Relaxed structures: amorphous Si45Se36Te19

A learned potential made each cell by melting and quenching, and DFT then relaxed it at 0 K.

A cell of the glass, with its volume free (36 Se, 45 Si and 19 Te atoms), relaxed in r2SCAN+rVV10:
100
Lattice="14.7273 0 0 0 14.7273 0 0 0 14.7273" pbc="T T T"
Se 3.566 2.21 0.163
Se 3.213 9.815 0.161
Si 1.375 11.182 0.173
Si 0.96 4.629 0.291
Se 11.192 6.076 0.415
Te 1.817 13.642 0.417
Si 11.875 3.88 0.588
Si 7.646 14.699 1.068
Se 14.298 1.475 1.198
Si 5.605 13.633 1.297
Se 4.511 5.654 1.408
Si 1.709 8.531 1.358
Si 2.911 3.981 1.477
Se 10.568 2.287 1.646
Si 13.957 3.739 1.56
Si 4.742 1.058 1.753
Se 6.867 1.999 1.81
Se 0.134 10.181 1.794
Te 8.098 5.773 2.365
Si 10.513 6.364 2.596
Se 9.169 13.784 2.562
Se 5.711 12.143 3.074
Se 10.883 8.555 3.275
Si 4.146 6.462 3.543
Si 2.385 7.946 3.479
Si 2.553 3.215 3.73
Si 13.844 4.524 3.74
Te 3.36 0.826 3.826
Si 10.837 2.815 3.857
Se 0.313 6.563 3.957
Si 7.675 12.829 3.993
Si 11.606 4.965 4.117
Se 5.59 8.173 4.116
Si 7.541 7.05 4.423
Se 8.696 2.574 4.707
Si 9.213 8.692 4.838
Si 0.473 3.122 4.952
Si 1.723 9.53 4.958
Se 14.321 0.949 5.056
Te 4.289 4.468 5.074
Si 12.168 1.671 5.484
Te 8.851 11.178 5.471
Se 6.877 14.579 5.565
Te 3.193 12.301 6.068
Se 7.177 5.786 6.317
Si 8.817 4.204 6.354
Si 11.001 5.066 6.35
Si 0.164 6.227 6.425
Te 10.907 14.391 6.415
Te 13.339 9.597 6.46
Te 2.454 7.767 6.783
Si 8.707 0.804 6.923
Se 1.088 4.029 6.919
Se 9.557 8.545 7.12
Te 12.221 3.22 7.496
Te 4.544 1.319 7.779
Si 10.983 6.871 7.807
Si 6.089 14.019 7.796
Te 6.057 9.862 7.985
Si 4.809 12.057 8.027
Si 1.576 12.452 8.01
Se 8.283 2.758 8.063
Si 0.056 10.716 8.165
Si 12.723 8.239 8.5
Si 1.443 8.949 8.831
Se 8.085 14.225 8.83
Se 0.991 14.442 9.052
Se 5.905 6.469 9.422
Te 10.147 11.414 9.711
Si 3.094 11.86 9.664
Te 9.856 5.804 9.782
Te 14.64 7.203 9.835
Se 3.021 3.94 9.864
Se 13.601 11.452 9.978
Si 12.004 9.773 10.13
Si 4.407 2.123 10.162
Se 2.923 9.696 10.444
Si 6.488 9.875 10.484
Si 4.809 5.005 10.799
Si 2.301 13.746 10.857
Si 8.71 9.908 11.029
Se 5.959 12.073 11.042
Se 6.123 3.171 11.265
Si 9.636 7.792 11.322
Si 6.124 7.655 11.395
Se 3.835 0.531 11.693
Se 11.712 8.503 12.103
Se 13.841 0.119 12.371
Te 4.173 6.626 12.623
Se 7.964 6.887 12.668
Si 0.908 13.424 12.783
Se 0.228 11.23 12.924
Se 0.891 3.482 12.998
Si 7.041 12.422 13.084
Se 11.979 2.992 13.219
Te 8.331 14.616 13.363
Te 8.483 10.443 13.529
Si 14.027 1.971 13.7
Se 5.011 12.568 14.138
Te 0.535 7.013 14.408

A cell of the glass, with its volume free (36 Se, 45 Si and 19 Te atoms), relaxed in r2SCAN+rVV10:
100
Lattice="14.57 0 0 0 14.57 0 0 0 14.57" pbc="T T T"
Si 4.999 6.769 0.095
Si 4.249 4.494 0.324
Si 2.376 9.311 0.408
Se 7.215 6.862 0.717
Te 0.019 8.543 0.775
Te 10.11 9.582 1.081
Se 6.377 10.328 1.133
Te 0.734 14.43 1.056
Te 11.647 1.648 1.287
Te 6.329 3.711 1.476
Te 2 4.353 1.509
Si 5.545 1.352 1.684
Se 3.632 7.757 1.713
Te 10.048 4.975 1.839
Se 12.245 12.266 1.811
Se 2.737 11.05 1.873
Si 7.949 8.621 2.148
Se 7.5 0.298 2.236
Si 1.691 1.898 2.241
Si 13.062 14.389 2.316
Si 4.634 9.858 2.378
Si 10.667 11.063 3.065
Si 3.751 1.329 3.182
Si 11.449 3.342 3.158
Si 9.339 6.935 3.331
Se 8.83 12.195 3.853
Te 13.621 4.401 4.019
Te 3.659 13.522 4.057
Si 0.45 2.276 4.206
Se 11.449 7.463 4.176
Si 7.158 8.939 4.422
Si 13.506 0.551 4.465
Se 4.932 9.612 4.599
Se 4.032 3.017 4.715
Te 9.834 2.476 4.897
Si 11.411 9.644 4.857
Te 7.686 6.634 5.273
Se 13.618 9.899 5.424
Si 8.247 10.727 5.559
Se 0.21 13.618 5.623
Si 11.65 1.039 5.811
Si 2.153 2.251 5.931
Se 7.074 14.221 6.218
Si 4.8 13.873 6.27
Se 11.025 13.496 6.429
Se 10.099 9.993 6.707
Si 7.035 12.109 7.152
Si 13.158 13.252 7.218
Si 3.549 0.973 7.357
Si 13.653 10.993 7.44
Se 4.738 11.874 7.396
Se 12.449 2.241 7.565
Se 1.326 3.467 7.727
Se 5.272 2.447 7.803
Se 1.318 10.927 7.974
Si 13.44 0.492 8.709
Te 7.602 4.589 8.707
Si 0.894 1.64 9.091
Se 2.625 0.137 9.256
Se 1.111 7.572 9.319
Se 12.74 9.977 9.263
Se 3.81 5.592 9.405
Se 9.686 7.51 9.424
Se 5.563 8.907 9.356
Si 7.488 12.203 9.492
Si 5.339 3.903 9.551
Si 0.41 9.685 9.662
Se 12.345 5.12 9.837
Se 10.288 1.461 9.952
Se 9.661 11.762 10.002
Te 6.622 14.443 10.326
Si 8.104 6.232 10.503
Si 12.215 0.447 10.738
Si 6.307 10.594 10.755
Si 10.981 6.534 11.034
Si 0.469 2.655 11.179
Si 6.401 7.758 11.174
Si 14.057 4.773 11.333
Si 8.829 0.49 11.383
Si 0.918 6.595 11.398
Si 3.134 5.845 11.605
Se 5.697 3.249 11.707
Si 9.73 13.013 11.917
Te 0.858 10.397 12.014
Se 7.654 9.391 12.182
Te 4.511 11.713 12.158
Se 11.979 13.202 12.167
Se 13.46 1.486 12.345
Se 9.357 5.477 12.278
Te 12.024 8.442 12.311
Si 4.452 7.553 12.502
Se 2.163 2.18 12.667
Si 3.718 3.848 12.688
Si 3.215 9.608 12.728
Si 14.091 7.288 13.183
Te 8.654 1.918 13.401
Te 13.375 4.912 13.746
Te 8.511 12.386 14.037
Se 5.092 0.27 14.284
Si 7.403 0.039 14.521

A cell of the glass, with its volume free (36 Se, 45 Si and 19 Te atoms), relaxed in r2SCAN+rVV10:
100
Lattice="14.441 0 0 0 14.441 0 0 0 14.441" pbc="T T T"
Te 3.404 5.777 0.005
Si 13.61 0.791 0.314
Si 0.703 2.54 0.55
Se 9.69 6.997 0.742
Se 2.806 12.021 0.745
Te 7.22 3.952 0.772
Te 6.405 13.71 1.018
Si 9.533 4.868 1.224
Se 13.63 11.433 1.191
Se 9.931 13.868 1.353
Te 8.642 10.141 1.526
Te 14.054 4.566 1.567
Si 2.735 2.22 1.701
Se 1.518 8.603 1.905
Si 1.254 10.891 1.997
Si 13.621 13.6 2.049
Si 4.316 12.98 2.204
Si 8.289 12.517 2.274
Si 3.052 0.29 3.017
Si 11.523 13.752 3.006
Se 11.555 7.986 3.268
Te 4.959 9.327 3.331
Te 2.894 4.132 3.355
Te 10.067 4.26 3.611
Si 7.467 9.344 3.602
Si 0.992 13.708 3.669
Se 7.66 7.122 3.973
Se 11.711 1.309 4.113
Si 9.888 6.666 4.156
Se 1.209 11.475 4.23
Te 11.247 11.758 4.436
Te 4.949 11.851 4.357
Si 8.822 12.401 4.573
Se 4.483 0.773 4.761
Si 4.313 3.009 5.121
Se 6.371 3.972 5.363
Si 12.269 7.718 5.409
Se 8.029 10.463 5.546
Se 8.508 0.006 5.64
Se 14.145 6.354 5.56
Te 0.398 0.696 5.706
Si 10.676 0.76 6.086
Se 10.45 6.797 6.38
Se 12.9 9.451 6.776
Se 10.68 2.831 7.102
Se 4.674 6.939 7.055
Se 3.428 3.405 7.19
Si 5.291 4.789 7.245
Si 14.317 7.751 7.316
Se 11.855 13.676 7.31
Se 3.537 13.578 7.823
Si 1.283 14.078 7.783
Se 1.796 8.668 7.905
Si 2.587 6.408 8.06
Se 9.196 11.941 8.283
Te 7.186 1.988 8.46
Se 0.196 3.14 8.693
Se 8.601 5.589 8.774
Se 6.908 9.059 8.785
Se 0.539 12.079 8.756
Si 6.673 4.387 9.141
Si 12.295 0.351 9.273
Si 11.02 2.328 9.345
Si 0.147 0.94 9.396
Te 13.107 6.584 9.459
Si 2.693 12.279 9.495
Si 8.475 10.397 9.783
Se 4.034 10.495 9.81
Si 12.851 3.92 9.922
Si 8.117 7.502 9.945
Si 8.943 1.279 10.117
Si 9.396 13.353 10.095
Te 4.139 1.531 10.388
Si 2.833 6.754 10.43
Se 9.974 8.751 10.392
Se 11.548 13.379 10.93
Si 0.641 6.299 11.15
Si 2.806 9.062 11.207
Si 6.238 4.975 11.437
Se 0.643 9.87 11.458
Si 0.768 0.655 11.675
Te 7.96 11.992 11.69
Te 3.002 13.78 11.7
Se 7.017 7.079 11.892
Si 14.007 4.38 11.962
Si 3.963 5.298 11.979
Si 3.269 3.085 12.221
Se 9.836 4.499 12.156
Te 7.981 1.21 12.442
Si 1.042 2.744 12.685
Si 0.338 7.973 12.741
Si 7.755 3.696 12.767
Se 14.149 13.69 13.123
Se 3.849 9.355 13.23
Se 11.711 1.713 13.732
Te 12.496 7.723 13.811
Si 12.867 5.23 13.857
Si 10.971 3.934 14.083
Te 4.382 1.951 14.221
Si 2.231 8.038 14.181

A cell of the glass, with its volume free (36 Se, 45 Si and 19 Te atoms), relaxed in r2SCAN+rVV10:
100
Lattice="14.412 0 0 0 14.412 0 0 0 14.412" pbc="T T T"
Si 14.069 14.249 0.117
Se 13.328 10.655 0.206
Si 4.03 7.591 0.432
Se 7.572 7.007 0.713
Te 2.571 4.137 0.8
Se 10.916 5.504 0.848
Si 4.479 9.843 0.993
Te 10.392 12.65 1.068
Se 13.859 7.642 1.354
Se 5.467 13.931 1.528
Si 11.792 10.718 1.949
Se 10.292 9 1.982
Si 2.855 6.306 2.091
Si 11.72 7.226 2.148
Se 6.445 10.2 2.119
Te 2.349 10.74 2.079
Se 7.121 3.538 2.396
Se 13.479 3.582 2.363
Te 14.187 14.079 2.602
Si 2.699 2.648 2.824
Si 4.322 0.865 3.045
Si 5.794 12.171 3.023
Si 0.772 6.856 3.079
Si 0.481 1.986 3.194
Si 6.059 2.138 3.922
Se 10.708 3.929 3.879
Se 4.18 5.999 3.926
Si 3.671 11.922 3.856
Te 9.929 0.402 3.969
Si 13.832 5.158 4.025
Si 8.456 3.974 4.246
Te 12.718 11.023 4.271
Si 12.026 6.713 4.385
Se 3.23 14.036 4.662
Si 3.286 4.022 4.766
Se 7.991 6.133 4.859
Se 1.064 8.237 4.879
Si 8.052 1.757 4.968
Te 7.302 12.393 5.014
Si 13.239 8.648 5.146
Se 0.319 1.702 5.463
Se 3.605 10.539 5.647
Se 5.225 3.233 5.747
Si 10.052 6.694 5.727
Si 13.675 3.697 5.838
Se 9.859 9.013 5.97
Si 11.332 3.383 6.055
Si 10.368 1.174 6.359
Si 5.7 10.97 6.422
Se 6.264 8.78 6.865
Si 2.249 4.358 6.984
Se 8.24 1.397 7.218
Te 3.332 6.575 7.467
Se 11.255 13.835 7.548
Te 12.9 9.081 7.643
Se 0.074 4.604 7.729
Te 10.487 5.125 7.701
Si 8.317 9.356 7.656
Se 3.275 2.627 8.211
Se 5.729 12.193 8.362
Te 14.357 0.323 8.509
Si 7.896 11.516 8.575
Se 2.072 10.871 8.748
Si 9.449 13.251 8.835
Si 0.626 9.08 8.994
Se 9.3 8.159 9.316
Si 1.807 1.626 9.615
Te 1.816 6.989 9.711
Te 6.183 5.596 9.777
Te 7.329 2.33 10.307
Te 10.85 11.516 10.279
Se 4.931 8.978 10.437
Se 3.217 0.064 10.598
Si 8.627 0.154 10.651
Se 11.655 2.509 10.784
Si 8.277 11.076 10.85
Si 13.913 14.067 10.893
Si 1.84 10.96 11.038
Se 0.977 3.149 11.13
Si 8.286 8.732 11.329
Te 14.088 9.621 11.296
Si 6.288 7.349 11.432
Si 1.567 13.241 11.63
Si 13.646 1.816 11.723
Si 11.876 13.312 11.82
Si 10.476 0.849 11.87
Se 9.234 5.219 12.029
Se 7.631 12.923 12.037
Si 3.548 9.689 12.089
Si 7.924 3.379 12.537
Te 10.371 8.575 12.765
Se 2.378 8.096 13.316
Se 4.889 10.944 13.442
Te 5.665 3.956 13.527
Si 5.856 6.517 13.671
Si 9.426 6.529 13.869
Se 1.746 13.551 13.903
Te 9.285 1.714 13.958
Se 13.392 1.953 13.994
Si 12.42 12.667 13.995

A cell of the glass, with its volume free (36 Se, 45 Si and 19 Te atoms), relaxed in r2SCAN+rVV10:
100
Lattice="14.6015 0 0 0 14.6015 0 0 0 14.6015" pbc="T T T"
Si 7.347 6.824 0.116
Si 3.728 7.732 0.195
Se 2.929 13.108 0.237
Te 13.217 12.763 0.28
Se 6.113 4.921 0.38
Se 2.391 5.863 0.454
Si 3.621 0.648 0.58
Se 12.853 8.728 0.705
Se 2.626 9.654 0.699
Se 9.439 6.436 0.881
Si 5.889 0.805 1.114
Te 5.839 8.184 1.597
Te 6.216 13.136 2.238
Te 9.425 9.997 2.251
Se 13.369 1.238 2.639
Se 5.695 2.496 2.64
Si 3.563 1.624 2.756
Si 13.026 9.263 2.886
Si 9.18 7.467 2.955
Te 10.934 3.874 3.089
Se 2.077 3.284 3.178
Se 9.696 13.656 3.449
Se 0.233 10.537 3.45
Se 1.808 13.333 3.772
Si 10.996 6.29 3.948
Se 13.404 7.162 3.944
Si 11.152 10.231 3.948
Si 0.129 0.224 4.213
Si 12.585 2.489 4.429
Si 3.48 0.135 4.551
Te 3.123 8.519 4.611
Se 6.855 9.798 4.611
Si 5.574 13.687 4.632
Si 11.207 12.494 4.719
Si 1.148 2.221 4.982
Si 8.471 13.297 5.34
Si 13.031 13.79 5.418
Se 14.177 3.781 5.527
Si 6.654 11.842 5.598
Se 7.062 0.49 5.739
Si 14.516 10.251 5.72
Si 9.835 6.266 5.946
Si 5.294 8.677 5.859
Si 13.147 8.335 5.975
Se 11.887 1.065 6.154
Te 10.667 8.852 6.226
Se 6.292 6.678 6.368
Te 2.872 1.417 6.641
Si 1.89 9.373 6.642
Se 10.113 12.608 6.772
Te 13.941 12.207 7.227
Se 11.204 4.874 7.317
Te 2.699 5.531 7.524
Se 13.719 7.005 7.702
Se 2.979 11.08 7.681
Te 7.703 3.532 7.812
Si 4.92 9.884 7.832
Si 1.329 7.562 8.101
Te 6.67 11.648 8.123
Si 4.989 6.416 8.234
Si 9.62 4.812 8.9
Si 5.894 4.454 9.345
Se 8.7 6.922 9.365
Se 4.943 8.326 9.514
Te 4.113 2.808 9.993
Se 0.213 4.189 10.031
Te 12.165 13.676 10.072
Se 1.25 7.996 10.352
Se 8.161 0.917 10.458
Si 10.684 3.983 10.875
Se 8.995 11.263 11.167
Se 7.156 4.412 11.364
Si 0.876 5.951 11.403
Si 13.03 3.912 11.496
Si 8.45 6.411 11.55
Se 4.777 14.135 11.496
Si 11.19 11.886 11.605
Si 9.815 1.928 11.729
Te 12.68 9.881 11.736
Te 2.492 11.125 11.662
Si 11.617 0.526 12.061
Si 6.964 14.49 12.135
Si 3.808 3.598 12.402
Se 10.333 5.632 12.463
Se 4.179 7.485 12.57
Se 7.536 8.049 12.748
Se 13.199 2.013 12.826
Si 2.789 5.686 12.792
Si 7.861 12.439 12.791
Si 4.148 12.464 12.96
Te 13.619 5.81 13.077
Si 5.972 3.51 13.225
Si 1.334 9.475 13.345
Te 2.244 1.989 13.51
Si 11.207 13.259 13.482
Se 6.055 11.233 13.563
Si 7.064 1.487 13.832
Si 13.84 10.424 13.955
Te 9.343 2.409 14.186
Se 9.21 12.946 14.585

A cell of the glass, with its volume free (36 Se, 45 Si and 19 Te atoms), relaxed in r2SCAN+rVV10:
100
Lattice="14.3387 0 0 0 14.3387 0 0 0 14.3387" pbc="T T T"
Si 10.863 10.344 0.031
Si 2.951 10.938 0.145
Se 11.447 8.16 0.448
Si 13.601 12.373 0.492
Se 8.488 14.085 0.496
Si 4.854 9.632 0.657
Si 4.257 12.733 0.958
Si 2.417 3.193 1.262
Se 6.16 11.454 1.251
Se 7.9 7.653 1.399
Te 0.77 10.512 1.359
Si 10.489 0.345 1.47
Si 4.166 1.662 1.488
Si 6.199 2.763 1.572
Si 4.785 5.758 1.801
Si 0.344 2.317 1.955
Si 5.676 7.932 2.045
Si 11.947 12.918 2.149
Si 7.606 0.965 2.232
Se 10.642 11.038 2.201
Se 2.628 5.234 2.398
Si 4.121 14.121 2.835
Te 13.031 3.992 2.882
Se 6.276 4.505 3.059
Se 9.589 1.603 3.213
Se 6.316 13.943 3.707
Si 0.899 1.153 3.995
Si 5.731 8.894 4.163
Te 3.378 9.92 4.21
Se 2.376 13.75 4.286
Te 10.917 7.631 4.359
Se 7.644 10.155 4.52
Si 12.449 12.95 4.464
Te 0.396 6.887 4.739
Te 13.708 10.738 4.733
Si 14.256 4.272 5.058
Se 13.478 0.486 5.304
Se 1.737 2.913 5.282
Si 8.938 8.568 5.575
Te 10.212 13.168 5.649
Si 2.503 8.078 5.775
Te 5.466 1.694 5.92
Se 3.881 6.267 5.935
Si 12.222 9.099 6.012
Si 5.544 7.783 6.159
Te 7.669 6.549 6.429
Se 12.718 4.226 6.736
Si 13.86 7.716 7.051
Se 6.915 12.682 7.127
Se 10.322 9.589 7.286
Se 8.801 2.564 7.409
Se 4.853 9.589 7.444
Se 5.125 3.704 7.55
Si 10.868 11.981 7.786
Si 5.306 14.2 7.796
Te 1.523 9.029 7.87
Se 3.412 13.007 8.084
Si 13.783 5.638 8.257
Te 13.072 11.443 8.53
Si 6.876 2.8 8.639
Te 10.223 6.115 8.813
Te 1.669 4.878 9.137
Si 9.571 3.726 9.224
Si 7.588 11.932 9.2
Te 0.516 0.68 9.48
Si 5.569 8.931 9.51
Te 8.022 9.454 9.465
Se 9.688 12.75 9.593
Se 6.026 0.966 9.674
Te 5.074 6.528 10
Si 12.361 5.877 10.086
Se 11.133 2.444 10.299
Si 2.699 13.729 10.3
Se 7.649 4.008 10.396
Si 1.208 2.767 10.61
Te 1.207 11.556 10.837
Te 6.155 12.522 11.22
Se 12.617 7.777 11.328
Si 5.05 10.29 11.328
Se 3.287 2.727 11.626
Si 12.155 4.054 11.561
Se 8.854 7.076 12.101
Si 2.89 10.343 12.197
Si 14.148 3.214 12.423
Si 4.513 7.117 12.397
Se 2.371 8.063 12.491
Si 11.025 7.056 12.836
Si 5.801 8.91 13.007
Se 12.26 11.628 13.113
Se 8.94 10.585 13.228
Se 0.705 5.158 13.274
Si 2.709 4.029 13.447
Se 11.204 4.872 13.492
Te 6.646 3.595 13.564
Si 7.979 8.537 13.599
Si 4.703 5.228 13.827
Se 0.611 13.971 13.875
Se 4.549 0.279 13.965
Se 11.473 1.47 14.058
Si 13.763 1.589 14.23
